Relaxed structures: amorphous SiO2/HfO2 with an oxide layer of 75% W and 25% Ta

Each slab has the added oxide between SiO2 below and HfO2 above. Learned potentials melted, quenched and relaxed it. DFT then relaxed only its middle, for up to 12 steps.

A slab (Hf24O119Si24Ta2W6), relaxed in r2SCAN:
175
Lattice="10.5 0 0 0 10.5 0 0 0 31" pbc="T T F"
O 7.79 6.24 5.476
O 4.939 6.402 5.528
O 10.41 6.859 5.467
O 6.233 4.165 5.702
O 9.533 4.225 5.807
O 0.733 9.463 5.838
O 2.525 7.428 5.851
O 2.498 0.951 6.016
Si 6.339 5.727 6.032
O 10.414 1.648 6.123
O 7.831 2.153 6.098
Si 9.263 5.832 6.059
Si 0.988 7.881 6.187
O 5.089 1.95 6.26
Si 1.001 0.464 6.464
Si 9.294 2.764 6.532
Si 6.422 2.822 6.569
Si 3.802 6.824 6.643
Si 3.625 1.691 6.928
O 2.949 3.075 7.415
O 6.349 5.993 7.638
O 4.55 7.909 7.609
O 3.467 5.588 7.677
O 9.305 6.053 7.683
O 0.857 7.606 7.789
O 1.061 4.887 8.026
O 0.977 0.293 8.07
O 7.126 8.416 8.113
O 3.947 0.714 8.162
O 9.174 3.035 8.156
O 6.599 3.22 8.156
Si 2.572 4.368 8.289
Si 5.906 7.375 8.343
Si 0.24 6.236 8.419
O 9.079 9.995 8.802
O 6.504 0.295 8.906
Si 7.905 3.385 9.133
Si 7.565 9.588 9.132
Si 0.038 10.491 9.335
Si 4.954 0.517 9.396
O 7.959 4.866 9.823
O 2.669 3.97 9.864
O 5.697 7.1 9.899
O 0.427 6.42 10.029
O 4.433 9.648 10.082
O 10.365 1.294 10.275
O 0.789 9.416 10.28
O 4.862 1.813 10.359
O 7.836 2.368 10.395
O 2.922 7.416 10.712
O 7.389 8.993 10.666
O 5.754 4.343 11.104
Si 1.509 6.722 11.221
Si 6.418 7.792 11.185
Si 3.83 8.687 11.233
Si 7.223 5.059 11.272
Si 5.134 2.887 11.542
Si 2.324 3.821 11.462
O 7.242 6.57 11.84
Si 0.079 1.557 11.861
O 1.137 2.788 11.901
O 1.883 5.314 11.943
Si 1.21 9.38 11.859
Si 7.84 2.579 12.021
O 5.15 8.241 12.09
O 2.805 9.577 12.111
O 3.682 3.256 12.176
O 8.037 4.16 12.349
O 0.867 7.828 12.262
O 6.311 2.205 12.493
O 0.543 0.164 12.572
O 9.149 1.843 12.593
O 10.314 5.286 14.361
O 5.162 9.372 15.124
O 9.332 10.368 15.194
O 2.821 0.086 15.78
O 3.801 4.857 15.989
W 10.106 5.001 16.008
O 5.933 6.695 16.057
O 0.18 3.247 16.22
O 8.358 5.399 16.319
O 3.339 7.659 16.441
W 4.042 9.559 16.39
O 8.407 8.118 16.549
O 0.764 6.164 16.814
W 9.327 9.952 16.827
W 4.427 6.093 16.944
O 4.63 2.662 17.211
O 0.239 8.764 17.33
W 7.408 6.919 17.365
O 10.128 0.926 17.637
O 7.728 10.346 17.6
O 5.012 10.444 17.687
Ta 1.673 7.626 17.892
Ta 0.46 2.661 18.097
O 5.766 5.448 18.195
O 2.131 3.692 18.334
O 6.407 8.117 18.298
O 2.274 1.247 18.424
O 3.182 6.182 18.438
O 2.692 9.117 18.378
O 9.854 4.087 18.485
W 3.626 2.528 18.562
O 8.448 6.369 18.735
Hf 6.386 10.121 19.156
O 1.181 7.087 19.628
O 4.493 1.406 19.815
O 0.109 1.98 19.919
O 4.135 3.868 19.954
O 7.624 1.092 20.081
O 7.658 3.823 20.11
O 8.07 9.148 20.076
Hf 2.758 10.413 20.062
Hf 6.014 5.049 20.227
O 4.543 9.384 20.193
O 0.78 9.732 20.248
Hf 9.265 5.15 20.28
Hf 2.587 5.482 20.428
Hf 9.462 0.229 20.516
O 0.772 4.577 20.548
O 4.566 6.351 20.78
O 7.331 6.243 21.045
O 2.423 1.585 21.356
O 9.736 6.854 21.415
Hf 0.8 8.113 21.565
Hf 4.29 2.54 21.738
Hf 7.606 2.477 21.684
Hf 0.736 2.878 21.679
Hf 7.945 7.996 21.693
Hf 4.275 8.086 21.711
O 2.395 6.861 21.85
O 9.443 1.479 22.036
O 5.871 4.017 22.044
O 2.626 9.37 22.009
O 5.911 1.483 22.077
O 2.626 4.038 22.13
O 9.389 4.024 22.094
O 6.107 8.815 22.18
O 9.568 9.322 22.159
O 0.774 2.867 23.794
O 4.272 2.866 23.794
O 7.773 2.867 23.795
O 0.771 8.117 23.795
O 4.273 8.117 23.797
O 7.773 8.117 23.797
O 0.774 0.142 23.99
O 4.276 0.141 23.989
O 7.773 0.141 23.994
O 0.776 5.392 23.987
O 4.273 5.392 23.99
O 7.774 5.39 23.993
Hf 2.524 4.278 24.279
Hf 6.022 4.278 24.279
Hf 9.525 4.278 24.278
Hf 2.524 9.529 24.279
Hf 6.023 9.528 24.283
Hf 9.524 9.527 24.281
Hf 0.775 1.614 25.377
Hf 4.274 1.613 25.377
Hf 7.774 1.613 25.379
Hf 0.775 6.862 25.377
Hf 4.273 6.863 25.379
Hf 7.775 6.862 25.379
O 2.523 2.906 25.75
O 6.02 2.905 25.749
O 9.524 2.904 25.748
O 2.52 8.156 25.749
O 2.525 0.466 25.803
O 6.023 0.465 25.808
O 9.524 0.465 25.804
O 2.525 5.715 25.806
O 6.022 5.716 25.803
O 9.527 5.713 25.803
O 6.023 8.155 25.755
O 9.524 8.152 25.752

A slab (Hf24O119Si24Ta2W6), relaxed in r2SCAN:
175
Lattice="10.5 0 0 0 10.5 0 0 0 31" pbc="T T F"
O 8.519 3.264 5.543
O 7.074 5.351 5.472
O 4.987 6.878 5.632
O 9.658 9.838 5.663
O 0.181 1.954 5.811
O 0.359 4.674 5.824
O 10.15 7.222 5.835
O 5.812 2.971 5.91
O 3.707 4.437 5.947
O 2.232 6.563 5.902
O 7.643 7.976 5.912
Si 7.146 3.866 6.14
Si 6.57 6.749 6.122
Si 9.993 3.36 6.234
Si 3.713 6.039 6.295
Si 9.18 8.419 6.339
Si 0.732 6.16 6.403
Si 0.029 0.477 6.463
O 3.584 1.677 6.555
Si 4.358 3.107 6.644
O 1.559 10.446 6.671
Si 2.772 0.63 7.513
O 6.54 6.491 7.711
O 9.819 3.483 7.846
O 7.267 3.893 7.765
O 9.779 0.637 7.907
O 3.912 6.239 7.899
O 0.684 6.24 8.033
O 9.44 8.628 7.958
O 3.672 9.899 8.115
O 4.418 3.445 8.214
O 2.139 1.494 8.741
Si 8.556 4.02 8.72
Si 5.299 6.483 8.722
O 8.817 5.601 9.043
Si 9.726 9.904 8.984
O 5.298 7.995 9.276
Si 10.294 6.203 9.382
Si 4.162 9.126 9.452
Si 4.459 3.948 9.727
O 5.427 5.273 9.801
O 0.609 10.204 9.886
O 8.337 3.119 10.036
O 8.457 9.976 9.987
Si 1.378 1.159 10.138
O 10.292 7.617 10.218
O 2.989 8.332 10.263
O 3.04 4.428 10.397
O 4.832 10.239 10.408
O 0.369 5.141 10.464
O 0.222 2.187 10.566
O 4.881 2.651 10.614
Si 9.282 2.538 11.222
O 2.544 1.335 11.285
Si 8.306 10.145 11.609
Si 3.914 2.096 11.813
Si 3.002 7.903 11.841
Si 10.41 7.881 11.846
O 8.642 1.215 11.898
Si 2.89 4.768 11.997
Si 5.177 10.046 11.982
Si 0.002 5.008 12.055
O 6.781 9.793 12.106
O 3.382 6.334 12.152
O 9.389 9.082 12.243
O 9.5 3.758 12.284
O 1.457 8.184 12.305
O 9.96 6.466 12.534
O 4.194 8.831 12.524
O 4.725 0.964 12.677
O 3.639 3.466 12.694
O 1.442 4.686 12.703
O 7.467 5.676 14.092
O 8.26 0.044 14.399
O 10.219 1.909 15.184
O 2.429 0.92 15.34
O 6.92 8.028 15.328
O 5.747 10.341 15.4
O 4.837 6.501 15.501
O 10.375 5.016 15.619
W 6.798 6.138 15.566
W 7.556 9.776 15.724
O 1.837 6.726 15.797
O 3.465 8.95 15.862
Ta 4.111 0.356 16.141
O 6.184 4.446 16.119
W 1.039 1.755 16.228
O 9.185 8.831 16.328
O 1.742 3.397 16.535
W 3.482 7.223 16.465
O 4.789 2.195 16.579
W 1.021 5.222 16.861
O 8.081 6.286 16.922
O 7.632 0.341 17.213
O 2.936 5.559 17.614
O 0.514 0.881 17.704
W 5.734 3.396 17.651
Ta 9.068 7.752 17.825
O 3.893 0.171 17.906
O 7.316 2.863 17.934
O 0.278 6.813 17.885
O 4.048 7.67 18.083
O 0.284 4.458 18.372
O 7.368 8.455 18.374
O 5.597 5.084 18.538
O 9.583 9.221 19.213
Hf 7.594 10.315 19.196
O 4.997 2.542 19.31
Hf 3.848 6.126 19.649
O 1.998 1.841 19.736
O 2.143 9.83 19.7
Hf 0.427 0.392 19.83
O 9.002 1.281 19.79
O 8.975 6.628 19.755
O 2.036 7.159 19.77
Hf 3.75 0.617 19.899
Hf 0.544 5.77 19.926
O 5.564 7.342 19.928
O 5.692 10.366 19.888
Hf 6.968 5.886 20.081
O 2.435 4.742 20.34
O 7.572 4.032 20.583
O 5.208 4.962 20.966
O 0.024 4.122 21.06
O 7.587 9.426 21.139
Hf 8.979 2.725 21.214
Hf 1.868 3.087 21.25
Hf 5.654 3.08 21.214
Hf 9.187 8.22 21.237
Hf 2.135 8.48 21.273
Hf 5.602 8.716 21.316
O 0.268 9.516 21.419
O 3.834 9.738 21.484
O 3.829 2.048 21.63
O 0.31 1.672 21.681
O 0.324 6.934 21.71
O 3.754 7.152 21.687
O 7.217 1.826 21.784
O 7.358 6.941 21.765
O 2.052 2.962 23.373
O 5.557 2.958 23.372
O 9.055 2.962 23.376
O 2.052 8.213 23.374
O 5.557 8.209 23.37
O 9.058 8.21 23.37
O 2.055 0.434 23.571
O 5.556 0.431 23.566
O 9.055 0.433 23.566
O 2.056 5.683 23.569
O 5.556 5.681 23.563
O 9.056 5.682 23.571
Hf 0.304 1.548 23.858
Hf 3.806 1.546 23.855
Hf 7.306 1.548 23.856
Hf 0.306 6.798 23.858
Hf 3.806 6.797 23.854
Hf 7.306 6.796 23.852
Hf 2.055 4.21 24.958
Hf 5.555 4.211 24.955
Hf 9.055 4.21 24.962
Hf 2.054 9.461 24.959
Hf 5.556 9.459 24.955
Hf 9.055 9.46 24.956
O 0.305 2.916 25.333
O 3.805 2.914 25.327
O 7.306 2.916 25.332
O 0.303 8.165 25.332
O 3.807 8.163 25.328
O 7.307 8.165 25.325
O 0.302 0.108 25.384
O 3.806 0.105 25.382
O 7.304 0.107 25.383
O 0.306 5.358 25.385
O 3.807 5.356 25.381
O 7.302 5.358 25.383

A slab (Hf24O119Si24Ta2W6), relaxed in r2SCAN:
175
Lattice="10.5 0 0 0 10.5 0 0 0 30" pbc="T T F"
O 1.726 0.815 5.056
O 8.563 4.352 5.11
O 8.873 7.211 5.189
O 9.904 9.843 5.178
O 4.494 1.259 5.255
O 7.326 1.817 5.38
O 9.898 2.016 5.415
O 2.766 3.223 5.438
Si 0.227 0.651 5.718
Si 2.967 1.622 5.748
O 5.592 3.574 5.662
O 6.58 5.995 5.719
Si 8.563 2.838 5.796
Si 8.208 5.837 5.766
Si 5.797 2.002 5.923
O 1.761 5.754 5.942
Si 9.53 8.482 6.005
Si 2.728 4.519 6.391
Si 5.654 4.928 6.527
O 0.451 7.987 6.559
O 4.114 5.325 6.652
Si 1.43 6.865 7.093
O 8.553 8.902 7.218
O 0.432 0.506 7.334
O 2.876 1.287 7.343
O 8.64 5.703 7.337
O 8.455 3.114 7.409
O 5.712 1.647 7.494
O 2.737 7.598 7.723
O 2.188 3.916 7.806
O 6.353 4.644 7.973
Si 7.969 4.474 8.184
Si 1.719 0.686 8.318
O 0.811 6.047 8.345
O 6.681 10.021 8.636
Si 8.082 9.222 8.716
O 2.398 9.791 8.799
Si 6 0.988 8.939
O 4.724 8.062 9.036
Si 3.135 8.384 9.025
Si 1.491 4.726 9.059
O 7.49 7.922 9.496
O 4.614 0.475 9.617
O 0.971 1.153 9.627
O 9.178 10.106 9.58
O 8.194 4.88 9.742
O 0.374 3.882 9.916
O 6.682 1.957 10.067
O 2.732 4.996 10.082
Si 5.944 7.813 10.077
Si 10.329 0.334 10.473
O 2.509 7.859 10.48
O 5.984 6.276 10.624
Si 7.382 5.512 11.022
O 4.723 3.451 11.096
Si 4.675 10.31 11.095
O 2.233 2.668 11.227
O 5.573 8.945 11.191
Si 0.606 2.927 11.256
Si 3.218 3.982 11.272
O 0.469 9.584 11.331
O 10.041 1.661 11.379
O 3.134 10.145 11.505
O 7.14 4.171 11.911
W 6.181 2.543 11.974
O 8.128 6.632 11.958
W 1.991 8.743 12.04
O 5.318 0.883 12.054
O 7.623 1.539 12.739
O 0.454 3.697 12.692
O 2.918 4.705 12.701
O 7.847 9.264 12.802
O 1.45 7.309 12.92
Si 8.241 7.714 13.161
O 3.654 8.456 13.273
Si 7.978 0.203 13.591
O 5.342 2.858 13.565
Si 1.721 4.112 13.665
O 1.575 9.881 13.718
O 9.705 7.692 13.757
O 9.578 0.35 13.955
O 4.073 0.427 14.264
O 2.41 2.874 14.465
O 7.305 7.23 14.467
O 1.155 5.19 14.716
Hf 0.644 7.043 14.934
W 3.505 9.255 14.882
O 7.13 0.159 14.958
W 0.474 0.037 15.133
Hf 4.155 2.194 15.096
O 2.325 7.972 15.537
O 4.969 8.912 15.856
O 10.416 9.126 15.948
O 2.272 0.071 15.986
O 5.788 3.158 16.07
O 0.048 1.429 16.224
O 9.521 6.596 16.258
Ta 7.77 6.988 16.26
O 4.643 0.923 16.81
O 6.972 5.379 16.82
Hf 6.331 10.399 16.751
O 7.579 8.668 17.143
O 2.924 2.727 17.165
O 7.514 1.58 17.32
W 7.058 3.522 17.278
O 8.874 3.593 17.355
O 2.664 5.508 17.352
Hf 2.876 0.67 17.974
Hf 9.551 1.701 17.998
O 2.99 9.188 18.245
W 2.489 4.085 18.267
O 1.002 0.813 18.742
O 0.783 3.758 18.768
O 9.137 10.4 18.835
O 6.325 3.595 18.893
O 6.215 10.192 18.875
O 0.999 7.18 19.182
O 6.834 7.179 19.198
Hf 7.772 8.924 19.351
O 3.863 1.144 19.653
O 3.592 3.97 19.707
O 3.775 6.648 19.697
Ta 2.581 8.113 19.668
O 9.374 2.109 19.984
Hf 0.048 0.194 20.479
O 9.198 5.203 20.465
Hf 5.197 0.074 20.608
Hf 5.459 7.165 20.606
O 9.319 8.615 20.608
Hf 5.316 3.556 20.653
Hf 10.466 3.659 20.705
Hf 10.266 6.802 20.701
O 4.085 8.868 20.785
O 1.404 9.07 20.997
O 6.21 1.836 21.138
O 6.115 5.288 21.148
O 6.608 8.946 21.123
O 1.079 1.842 21.21
O 1.192 5.328 21.198
O 5.24 0.102 22.782
O 10.491 0.1 22.776
O 5.243 3.601 22.781
O 10.493 3.601 22.775
O 5.241 7.103 22.781
O 10.491 7.102 22.776
O 2.519 0.102 22.975
O 7.768 0.103 22.978
O 2.522 3.602 22.974
O 7.77 3.602 22.978
O 2.52 7.101 22.975
O 7.768 7.105 22.979
Hf 1.408 1.852 23.259
Hf 6.657 1.853 23.267
Hf 1.409 5.35 23.259
Hf 6.659 5.353 23.265
Hf 1.407 8.851 23.259
Hf 6.655 8.853 23.268
Hf 3.991 0.101 24.366
Hf 9.244 0.101 24.363
Hf 3.994 3.6 24.365
Hf 9.246 3.602 24.363
Hf 3.992 7.1 24.365
Hf 9.244 7.102 24.362
O 0.039 1.853 24.73
O 5.288 1.851 24.738
O 0.04 5.35 24.73
O 5.288 5.351 24.735
O 0.039 8.852 24.733
O 5.287 8.852 24.74
O 2.847 1.853 24.788
O 8.099 1.853 24.791
O 2.848 5.352 24.789
O 8.1 5.354 24.79
O 2.846 8.852 24.787
O 8.099 8.854 24.791

A slab (Hf24O119Si24Ta2W6), relaxed in r2SCAN:
175
Lattice="10.5 0 0 0 10.5 0 0 0 30" pbc="T T F"
O 9.453 1.031 5.13
O 2.692 1.472 5.143
O 0.976 9.902 5.122
O 9.105 8.671 5.329
O 3.424 9.337 5.315
O 3.265 4.152 5.365
O 4.354 6.725 5.388
O 8.498 3.562 5.512
Si 9.963 10.041 5.642
Si 2.359 10.477 5.737
O 0.69 3.065 5.761
O 5.934 4.643 5.8
Si 9.647 2.476 5.925
Si 2.338 2.895 5.893
O 8.193 6.123 5.856
Si 4.397 5.188 6.003
Si 4.208 8.184 6.136
Si 7.524 4.675 6.24
O 5.645 8.907 6.414
Si 8.807 7.499 6.462
O 10.143 7.243 7.325
O 9.979 10.101 7.264
O 2.252 0.192 7.37
O 2.799 2.696 7.449
O 9.347 2.107 7.488
O 3.351 7.867 7.489
O 7.481 0.161 7.616
O 3.961 5.355 7.572
O 7.769 8.031 7.569
Si 6.704 9.219 7.599
O 7.533 4.379 7.827
Si 9.003 0.622 8.045
Si 2.952 1.328 8.314
Si 3.072 6.487 8.324
O 1.5 6.109 8.457
O 4.458 0.77 8.578
Si 0.219 7.036 8.807
O 5.829 9.077 8.965
Si 7.541 4.13 9.399
O 9.174 0.725 9.608
O 2.002 1.522 9.594
O 9.875 6.003 9.695
O 0.395 8.385 9.712
O 3.63 6.604 9.823
Si 5.063 10.24 9.782
O 6.593 2.918 9.853
O 8.976 3.711 10.038
O 6.987 5.507 10.031
O 1.072 3.947 10.448
O 6.195 0.512 10.604
Si 10.138 4.684 10.589
Si 1.53 2.427 10.839
O 4.133 9.63 10.973
Si 9.372 0.938 11.19
Si 6.606 1.945 11.153
Si 4.121 6.339 11.312
Si 0.343 8.931 11.275
Si 6.968 6.288 11.425
O 0.219 1.778 11.53
O 5.563 7.043 11.544
O 8.232 7.263 11.609
O 4.155 4.776 11.683
O 1.702 9.699 11.651
O 9.606 9.91 11.671
O 8.075 1.691 11.82
O 2.844 2.481 11.767
O 9.886 5.179 12.12
O 5.497 2.527 12.178
O 0.225 7.64 12.245
O 3.178 7.197 12.324
Si 4.091 3.307 12.378
Si 9.468 6.704 12.534
Ta 3.243 9.032 12.622
O 7.074 5.22 12.654
O 3.752 3.382 13.938
O 4.504 9.431 14.006
O 8.901 6.731 14.057
O 1.914 8.879 14.091
W 7.378 5.133 14.516
O 8.637 4.037 14.825
O 5.847 4.317 14.922
O 9.961 9.062 15.113
O 3.513 5.997 15.276
O 6.865 9.197 15.376
W 3.882 4.359 15.572
Ta 8.35 8.09 15.61
W 1.243 9.364 15.739
O 7.261 6.425 15.801
O 1.167 0.668 15.892
W 4.965 9.409 15.99
O 7.483 2.081 16.095
O 2.263 3.59 16.097
O 3.123 9.432 16.18
O 5.213 0.355 16.968
Hf 0.943 2.408 16.967
O 5.156 8.041 17.066
O 0.934 8.307 17.148
O 4.7 4.228 17.154
O 9.862 3.595 17.301
O 8.846 7.965 17.32
O 9.798 1.101 17.648
W 8.212 2.432 17.582
O 7.291 3.744 18.452
O 7.302 1.309 18.774
O 1.512 2.666 18.818
O 9.094 5.91 18.941
O 3.82 6.146 18.939
Hf 10.203 7.585 18.943
O 1.249 10.264 18.935
O 1.07 5.984 18.971
O 3.876 9.529 19.004
O 6.331 6.161 19.066
O 6.415 9.396 19.106
Hf 5.158 0.608 19.248
O 4.444 2.51 19.171
Hf 5.079 4.513 19.154
O 9.36 9.576 19.216
Hf 5.051 7.797 19.313
Hf 10.306 4.374 19.42
W 10.237 0.645 19.526
O 9.503 2.465 19.581
Hf 2.708 2.597 20.54
Hf 7.697 6.017 20.513
Hf 2.449 6.118 20.464
Hf 2.482 9.554 20.495
Hf 7.695 2.555 20.614
O 8.832 7.713 20.602
Hf 7.721 9.436 20.582
O 3.625 4.387 20.672
O 1.033 7.936 20.697
O 3.582 0.776 20.762
O 3.589 7.823 20.815
O 6.306 4.176 20.906
O 8.85 4.345 20.89
O 8.899 0.665 20.956
O 6.296 0.855 20.993
O 0.972 0.953 20.994
O 1.118 4.276 20.972
O 6.306 7.786 21.039
O 2.183 2.562 22.643
O 7.434 2.561 22.645
O 2.183 6.055 22.641
O 7.433 6.058 22.646
O 2.182 9.56 22.638
O 7.431 9.559 22.644
O 4.905 2.557 22.833
O 10.155 2.564 22.839
O 4.905 6.053 22.838
O 10.154 6.059 22.837
O 4.904 9.555 22.835
O 10.154 9.56 22.839
Hf 0.77 0.812 23.125
Hf 6.021 0.807 23.125
Hf 0.773 4.312 23.127
Hf 6.023 4.306 23.126
Hf 0.768 7.809 23.122
Hf 6.019 7.805 23.126
Hf 3.437 2.555 24.226
Hf 8.686 2.561 24.23
Hf 3.434 6.053 24.227
Hf 8.685 6.058 24.23
Hf 3.432 9.555 24.224
Hf 8.682 9.558 24.229
O 2.139 0.807 24.598
O 4.581 0.806 24.648
O 7.389 0.809 24.601
O 2.142 4.31 24.602
O 7.391 4.309 24.602
O 2.138 7.81 24.594
O 7.388 7.812 24.601
O 9.831 0.811 24.65
O 4.584 4.302 24.651
O 9.834 4.312 24.655
O 4.579 7.803 24.65
O 9.83 7.808 24.651

A slab (Hf24O119Si24Ta2W6), relaxed in r2SCAN:
175
Lattice="10.5 0 0 0 10.5 0 0 0 30" pbc="T T F"
O 9.097 1.572 5.056
O 8.231 4.339 5.145
O 7.171 6.848 5.146
O 8.261 9.441 5.202
O 0.413 10.182 5.446
Si 9.341 0.075 5.707
Si 8.939 3.014 5.848
O 5.529 4.785 5.817
Si 7.1 5.345 5.827
Si 7.196 8.347 5.834
O 3.192 10.084 5.797
O 5.653 8.899 5.852
O 5.599 0.946 6.031
O 2.897 3.779 6.269
O 10.487 3.394 6.359
Si 4.717 10.113 6.417
Si 1.708 10.411 6.429
O 1.726 1.472 6.868
O 7.702 2.66 6.872
Si 1.526 3.075 6.933
Si 4.393 4.19 6.875
Si 6.295 1.896 7.169
O 9.164 0.213 7.325
O 7.541 5.536 7.386
O 7.702 8.119 7.364
O 5.116 2.912 7.571
O 1.435 9.415 7.685
O 4.487 10.1 8.026
O 4.138 5.215 8.108
Si 7.386 6.855 8.33
O 6.744 0.899 8.36
O 1.603 3.578 8.466
Si 8.28 0.438 8.645
O 5.848 6.997 8.829
Si 1.711 9.364 9.293
O 9.029 1.687 9.385
Si 4.831 5.827 9.402
O 8.407 6.688 9.546
Si 4.519 0.057 9.598
O 1.681 7.811 9.692
O 8.098 9.797 9.803
O 4.688 1.639 9.93
O 5.404 4.405 9.942
O 3.025 10.048 9.949
Si 1.629 3.767 10.066
O 0.527 10.148 10.072
O 1.391 5.333 10.278
O 3.794 6.477 10.468
O 5.582 9.777 10.534
Si 4.671 3.107 10.634
O 0.387 2.985 10.732
Si 2.186 6.655 10.69
Si 9.471 2.21 10.846
O 3.066 3.403 10.755
Si 7.084 9.499 11.059
Si 8.132 6.654 11.151
O 8.292 3.072 11.486
O 7.214 5.403 11.543
O 7.264 7.966 11.499
Si 0.42 10.406 11.669
O 9.581 6.655 11.844
O 9.715 0.96 11.869
O 5.653 3.105 11.938
Si 7.081 3.899 12.158
O 1.712 6.966 12.222
O 1.728 0.667 12.255
O 0.149 9.01 12.412
O 7.409 10.307 12.448
Si 0.217 7.417 12.699
Si 2.535 0.646 13.629
O 7.268 4.074 13.73
O 3.648 1.802 13.803
O 3.208 9.671 13.812
O 10.363 7.016 14.244
O 6.278 1.447 14.251
W 7.876 10.391 14.288
O 9.322 9.462 14.557
O 6.659 6.652 14.755
O 1.537 0.813 14.949
O 4.932 3.814 15.052
W 4.945 1.954 15.241
O 6.755 9.4 15.165
O 8.465 1.294 15.34
Ta 6.516 4.923 15.301
O 1.546 8.321 15.616
Ta 3.22 9.217 15.672
O 4.427 0.306 15.858
W 10.286 7.718 15.993
O 4.431 7.945 16.028
O 8.038 4.378 16.252
O 8.518 7.704 16.34
O 3.042 2.501 16.401
Hf 6.446 7.682 16.58
W 1.741 1.403 16.765
O 6.123 2.194 16.911
Hf 8.226 2.532 16.863
O 5.689 5.764 16.949
O 0.067 2.204 17.022
O 0.231 6.363 17.01
O 2.35 10.194 17.169
O 10.389 9.22 17.403
O 6.032 9.35 17.728
O 6.968 7.116 18.633
O 1.942 1.57 18.656
O 8.396 1.867 18.672
O 4.255 3.977 18.85
O 9.459 4.224 18.803
O 4.267 0.542 18.877
O 6.744 4.08 18.899
O 1.448 4.21 18.979
Hf 5.443 5.713 19.033
O 9.494 7.571 19.041
O 1.443 7.749 18.982
O 4.43 7.793 19.029
Hf 5.554 2.386 19.167
Hf 0.13 2.564 19.208
Hf 0.175 5.827 19.211
W 0.032 9.112 19.24
W 5.304 9.538 19.35
O 10.266 0.458 19.392
O 6.543 0.491 19.608
Hf 2.795 0.788 20.409
Hf 2.875 4.096 20.39
Hf 8.077 4.124 20.427
Hf 7.918 7.445 20.382
Hf 2.867 7.618 20.439
Hf 8.344 0.831 20.467
O 3.913 5.859 20.503
O 8.989 9.317 20.502
O 4.04 2.328 20.684
O 9.206 5.838 20.707
O 1.296 9.429 20.747
O 3.82 9.477 20.717
O 6.374 8.896 20.783
O 1.45 2.388 20.9
O 6.738 2.502 20.897
O 9.373 2.542 20.88
O 6.607 5.817 20.851
O 1.417 5.949 20.865
O 2.519 0.629 22.527
O 7.771 0.636 22.534
O 2.521 4.133 22.529
O 7.771 4.127 22.534
O 2.52 7.631 22.532
O 7.77 7.631 22.533
O 5.243 0.632 22.723
O 10.492 0.63 22.723
O 5.243 4.13 22.727
O 10.493 4.132 22.725
O 5.244 7.63 22.728
O 10.492 7.631 22.727
Hf 1.107 2.381 23.009
Hf 6.36 2.381 23.019
Hf 1.108 5.882 23.015
Hf 6.357 5.88 23.017
Hf 1.108 9.381 23.013
Hf 6.357 9.382 23.014
Hf 3.771 0.629 24.113
Hf 9.023 0.63 24.117
Hf 3.771 4.129 24.115
Hf 9.023 4.13 24.118
Hf 3.772 7.629 24.116
Hf 9.022 7.63 24.117
O 2.477 2.382 24.483
O 4.918 2.378 24.541
O 7.728 2.384 24.497
O 10.171 2.38 24.538
O 2.477 5.881 24.49
O 4.919 5.879 24.541
O 7.728 5.882 24.49
O 10.169 5.881 24.541
O 2.477 9.385 24.488
O 4.918 9.38 24.538
O 7.728 9.384 24.488
O 10.169 9.381 24.541
